Relaxed structures: F-43m GaSb(110) on R-3m KNdTe2(10-11)

6 cells of GaSb(110) on 4 of KNdTe2(10-11), with [1-10] along [01-1-1]; the film is strained by −0.1% and −4.4% in the plane and +1.8% along its normal. The learned potential PET-MAD placed the film on the substrate, for up to three pairs of terminations. DFT then relaxed up to 6 Å on each side of the interface, with the rest of the substrate held and the rest of the film rigid, and the same atoms of each slab alone.

The interface (66 Ga, 24 K, 24 Nd, 66 Sb and 48 Te atoms), relaxed in r2SCAN+rVV10:
228
Lattice="-2.2978 8.223 0 -16.0846 -8.223 0 0 0 61.44" pbc="T T F"
K -13.81 -3.706 6.853
K -6.917 4.517 6.853
Te -11.511 -1.379 7.632
Te -16.067 -1.324 7.603
Te -6.876 -1.324 7.603
Te -4.617 6.844 7.632
Nd -16.107 -7.927 8.854
Nd -13.771 0.348 8.909
Nd -9.213 0.296 8.854
Nd -4.58 0.348 8.909
Te -13.809 -5.757 9.725
Te -6.915 2.466 9.725
Te -11.476 2.413 9.78
Te -2.284 2.413 9.78
K -16.12 -3.273 10.638
K -11.456 -3.289 10.648
K -6.929 -3.273 10.638
K -4.563 4.934 10.648
Te -13.798 -0.856 11.791
Te -4.607 -0.856 11.791
Te -9.186 -0.846 11.78
Te -2.293 7.377 11.78
Nd -13.787 -7.001 12.762
Nd -11.489 1.222 12.762
Nd -6.893 1.222 12.762
Nd -2.298 1.222 12.762
Te -16.085 -5.038 13.786
Te -11.489 -5.038 13.786
Te -9.191 3.185 13.786
Te -4.596 3.185 13.786
K -13.787 -2.568 14.726
K -9.191 -2.568 14.726
K -6.893 5.655 14.726
K -2.298 5.655 14.726
Te -16.085 -0.098 15.667
Te -11.489 -0.098 15.667
Te -6.893 -0.098 15.667
Te -2.298 -0.098 15.667
Nd -16.085 -6.359 16.69
Nd -13.787 1.864 16.69
Nd -9.191 1.864 16.69
Nd -4.596 1.864 16.69
Te -13.787 -4.396 17.713
Te -9.191 -4.396 17.713
Te -6.893 3.827 17.713
Te -2.298 3.827 17.713
K -16.085 -1.926 18.654
K -11.489 -1.926 18.654
K -6.893 -1.926 18.654
K -4.596 6.297 18.654
Te -16.085 -7.679 19.594
Te -13.787 0.544 19.594
Te -9.191 0.544 19.594
Te -4.596 0.544 19.594
Nd -13.787 -5.717 20.618
Nd -11.489 2.506 20.618
Nd -6.893 2.506 20.618
Nd -2.298 2.506 20.618
Te -16.085 -3.754 21.641
Te -11.489 -3.754 21.641
Te -9.191 4.469 21.641
Te -4.596 4.469 21.641
K -13.787 -1.284 22.582
K -9.191 -1.284 22.582
K -4.596 -1.284 22.582
K -2.298 6.939 22.582
Te -13.787 -7.037 23.522
Te -11.489 1.186 23.522
Te -6.893 1.186 23.522
Te -2.298 1.186 23.522
Nd -16.085 -5.075 24.546
Nd -11.489 -5.075 24.546
Nd -9.191 3.148 24.546
Nd -4.596 3.148 24.546
Te -2.3 5.17 25.394
Te -13.724 -3.124 25.491
Te -6.912 5.147 25.694
Te -9.193 -3.203 25.754
K -16.139 -0.554 26.337
K -2.283 -0.593 26.402
K -7.022 -0.63 26.546
K -11.364 -0.681 26.597
Te -16.23 -6.439 27.413
Te -13.713 1.654 27.364
Te -4.506 2.103 27.45
Te -9.072 1.899 27.605
Nd -13.857 -4.654 28.223
Nd -2.113 4.13 28.26
Nd -6.755 3.949 28.635
Nd -9.248 -4.639 28.669
Te -15.774 -2.428 28.929
K -4.774 -0.385 29.348
Te -4.264 6.051 29.397
Te -6.997 -2.667 29.695
Te -11.814 -3.605 30.254
K -13.178 -0.357 30.372
Sb -14.593 -6.62 31.928
Sb -9.937 -1.021 32.004
Sb -11.049 2.871 32.035
Sb -5.563 4.11 32.127
Sb -15.795 -2.662 32.15
Ga -8.011 -2.82 32.302
Sb -4.183 0.271 32.329
Ga -13.601 -4.199 32.376
Ga -4.665 6.564 32.375
Ga -9.153 1.269 32.832
Ga -15.295 -0.24 32.904
Ga -3.523 2.685 32.89
Ga -15.816 -6.878 34.307
Sb -6.416 -2.521 34.438
Ga -11.143 -1.365 34.366
Ga -12.384 2.685 34.358
Sb -2.939 7.093 34.389
Sb -12.074 -3.813 34.472
Sb -13.272 0.229 34.51
Ga -6.645 4.064 34.539
Ga -16.843 -2.603 34.581
Ga -5.456 -0.1 34.587
Sb -1.666 3.146 34.614
Sb -7.451 1.613 34.72
Sb -14.443 -6.596 36.623
Sb -11.002 2.998 36.642
Ga -13.477 -4.165 36.697
Ga -7.777 -2.785 36.7
Sb -9.832 -1.131 36.676
Ga -14.662 0.015 36.747
Sb -4.021 0.258 36.741
Ga -3.178 2.721 36.737
Sb -5.193 4.42 36.706
Ga -4.264 6.848 36.676
Sb -15.476 -2.446 36.788
Ga -8.996 1.315 36.808
Ga -15.796 -6.869 38.913
Sb -12.08 -3.826 38.913
Ga -16.945 -2.758 38.913
Sb -6.335 -2.456 38.913
Ga -11.201 -1.387 38.913
Ga -5.456 -0.017 38.913
Sb -13.229 0.285 38.913
Sb -7.484 1.656 38.913
Ga -12.35 2.724 38.913
Sb -1.74 3.026 38.913
Ga -6.605 4.095 38.913
Sb -2.889 7.138 38.913
Sb -14.378 -6.567 41.111
Ga -13.499 -4.128 41.111
Ga -7.754 -2.758 41.111
Sb -15.527 -2.456 41.111
Sb -9.782 -1.085 41.111
Ga -14.647 -0.017 41.111
Sb -4.038 0.285 41.111
Ga -8.903 1.354 41.111
Ga -3.158 2.724 41.111
Sb -10.931 3.026 41.111
Sb -5.187 4.397 41.111
Ga -4.307 6.836 41.111
Ga -15.796 -6.869 43.31
Sb -12.08 -3.826 43.31
Ga -16.945 -2.758 43.31
Sb -6.335 -2.456 43.31
Ga -11.201 -1.387 43.31
Ga -5.456 -0.017 43.31
Sb -13.229 0.285 43.31
Sb -7.484 1.656 43.31
Ga -12.35 2.724 43.31
Sb -1.74 3.026 43.31
Ga -6.605 4.095 43.31
Sb -2.889 7.138 43.31
Sb -14.378 -6.567 45.508
Ga -13.499 -4.128 45.508
Ga -7.754 -2.758 45.508
Sb -15.527 -2.456 45.508
Sb -9.782 -1.085 45.508
Ga -14.647 -0.017 45.508
Sb -4.038 0.285 45.508
Ga -8.903 1.354 45.508
Ga -3.158 2.724 45.508
Sb -10.931 3.026 45.508
Sb -5.187 4.397 45.508
Ga -4.307 6.836 45.508
Ga -15.796 -6.869 47.706
Sb -12.08 -3.826 47.706
Ga -16.945 -2.758 47.706
Sb -6.335 -2.456 47.706
Ga -11.201 -1.387 47.706
Ga -5.456 -0.017 47.706
Sb -13.229 0.285 47.706
Sb -7.484 1.656 47.706
Ga -12.35 2.724 47.706
Sb -1.74 3.026 47.706
Ga -6.605 4.095 47.706
Sb -2.889 7.138 47.706
Sb -14.403 -6.567 49.926
Ga -13.516 -4.123 49.88
Ga -7.771 -2.752 49.88
Sb -15.552 -2.455 49.926
Sb -9.807 -1.085 49.926
Ga -14.664 -0.011 49.88
Sb -4.063 0.285 49.926
Ga -8.92 1.359 49.88
Ga -3.175 2.729 49.88
Sb -10.956 3.027 49.926
Sb -5.212 4.397 49.926
Ga -4.324 6.841 49.88
Sb -12.073 -3.82 52.053
Sb -6.328 -2.449 52.053
Sb -13.222 0.292 52.053
Sb -7.477 1.662 52.053
Sb -1.732 3.033 52.053
Sb -2.881 7.144 52.053
Ga -15.768 -6.855 52.203
Ga -16.917 -2.744 52.203
Ga -11.172 -1.373 52.203
Ga -5.428 -0.003 52.203
Ga -12.321 2.738 52.203
Ga -6.577 4.109 52.203
Ga -13.946 -4.253 53.806
Ga -8.202 -2.883 53.806
Ga -15.095 -0.142 53.806
Ga -9.351 1.229 53.806
Ga -3.606 2.599 53.806
Ga -4.755 6.711 53.806
Sb -14.603 -6.643 54.595
Sb -15.751 -2.531 54.595
Sb -10.007 -1.161 54.595
Sb -4.262 0.21 54.595
Sb -11.156 2.951 54.595
Sb -5.411 4.321 54.595

The strained slab of F-43m GaSb(110) alone (66 Ga and 66 Sb atoms), relaxed in r2SCAN+rVV10:
132
Lattice="-2.2978 8.223 0 -16.0846 -8.223 0 0 0 35.84" pbc="T T F"
Sb -14.568 -6.605 6.617
Sb -15.717 -2.494 6.617
Sb -9.972 -1.123 6.617
Sb -4.227 0.247 6.617
Sb -11.121 2.989 6.617
Sb -5.377 4.359 6.617
Ga -13.905 -4.216 7.408
Ga -8.16 -2.845 7.408
Ga -15.054 -0.105 7.408
Ga -9.309 1.267 7.408
Ga -3.565 2.637 7.408
Ga -4.713 6.748 7.407
Ga -15.725 -6.806 9.02
Ga -16.874 -2.695 9.019
Ga -11.13 -1.324 9.019
Ga -5.385 0.047 9.019
Ga -12.278 2.788 9.019
Ga -6.534 4.158 9.019
Sb -12.036 -3.775 9.169
Sb -6.291 -2.404 9.169
Sb -13.185 0.337 9.169
Sb -7.44 1.707 9.169
Sb -1.695 3.078 9.169
Sb -2.844 7.189 9.169
Sb -14.366 -6.52 11.293
Sb -15.515 -2.409 11.293
Sb -9.771 -1.038 11.293
Sb -4.027 0.332 11.293
Sb -10.92 3.073 11.293
Sb -5.175 4.444 11.293
Ga -13.478 -4.075 11.355
Ga -7.734 -2.705 11.355
Ga -14.627 0.036 11.355
Ga -8.883 1.407 11.355
Ga -3.138 2.777 11.355
Ga -4.287 6.889 11.355
Ga -15.76 -6.818 13.525
Sb -12.043 -3.775 13.525
Ga -16.909 -2.706 13.525
Sb -6.299 -2.405 13.525
Ga -11.164 -1.336 13.525
Ga -5.42 0.034 13.525
Sb -13.192 0.337 13.525
Sb -7.448 1.707 13.525
Ga -12.313 2.776 13.525
Sb -1.703 3.078 13.525
Ga -6.568 4.146 13.525
Sb -2.852 7.189 13.525
Sb -14.341 -6.516 15.723
Ga -13.462 -4.077 15.723
Ga -7.717 -2.707 15.723
Sb -15.49 -2.405 15.723
Sb -9.745 -1.034 15.723
Ga -14.611 0.034 15.723
Sb -4.001 0.336 15.723
Ga -8.866 1.405 15.723
Ga -3.122 2.776 15.723
Sb -10.894 3.077 15.723
Sb -5.15 4.448 15.723
Ga -4.271 6.887 15.723
Ga -15.76 -6.818 17.922
Sb -12.043 -3.775 17.922
Ga -16.909 -2.706 17.922
Sb -6.299 -2.405 17.922
Ga -11.164 -1.336 17.922
Ga -5.42 0.034 17.922
Sb -13.192 0.337 17.922
Sb -7.448 1.707 17.922
Ga -12.313 2.776 17.922
Sb -1.703 3.078 17.922
Ga -6.568 4.146 17.922
Sb -2.852 7.189 17.922
Sb -14.341 -6.516 20.12
Ga -13.462 -4.077 20.12
Ga -7.717 -2.707 20.12
Sb -15.49 -2.405 20.12
Sb -9.745 -1.034 20.12
Ga -14.611 0.034 20.12
Sb -4.001 0.336 20.12
Ga -8.866 1.405 20.12
Ga -3.122 2.776 20.12
Sb -10.894 3.077 20.12
Sb -5.15 4.448 20.12
Ga -4.271 6.887 20.12
Ga -15.76 -6.818 22.318
Sb -12.043 -3.775 22.318
Ga -16.909 -2.706 22.318
Sb -6.299 -2.405 22.318
Ga -11.164 -1.336 22.318
Ga -5.42 0.034 22.318
Sb -13.192 0.337 22.318
Sb -7.448 1.707 22.318
Ga -12.313 2.776 22.318
Sb -1.703 3.078 22.318
Ga -6.568 4.146 22.318
Sb -2.852 7.189 22.318
Sb -14.366 -6.516 24.538
Ga -13.479 -4.072 24.492
Ga -7.734 -2.701 24.492
Sb -15.515 -2.404 24.538
Sb -9.771 -1.034 24.538
Ga -14.628 0.04 24.492
Sb -4.026 0.337 24.538
Ga -8.883 1.41 24.492
Ga -3.139 2.781 24.492
Sb -10.919 3.078 24.538
Sb -5.175 4.448 24.538
Ga -4.287 6.892 24.492
Sb -12.036 -3.768 26.665
Sb -6.291 -2.398 26.665
Sb -13.185 0.343 26.665
Sb -7.44 1.714 26.665
Sb -1.696 3.084 26.665
Sb -2.845 7.196 26.665
Ga -15.731 -6.804 26.815
Ga -16.88 -2.693 26.815
Ga -11.136 -1.322 26.815
Ga -5.391 0.048 26.815
Ga -12.285 2.789 26.815
Ga -6.54 4.16 26.815
Ga -13.91 -4.202 28.418
Ga -8.165 -2.832 28.418
Ga -15.059 -0.09 28.418
Ga -9.314 1.28 28.418
Ga -3.57 2.651 28.418
Ga -4.718 6.762 28.418
Sb -14.566 -6.591 29.207
Sb -15.715 -2.48 29.207
Sb -9.97 -1.109 29.207
Sb -4.226 0.261 29.207
Sb -11.119 3.002 29.207
Sb -5.375 4.373 29.207
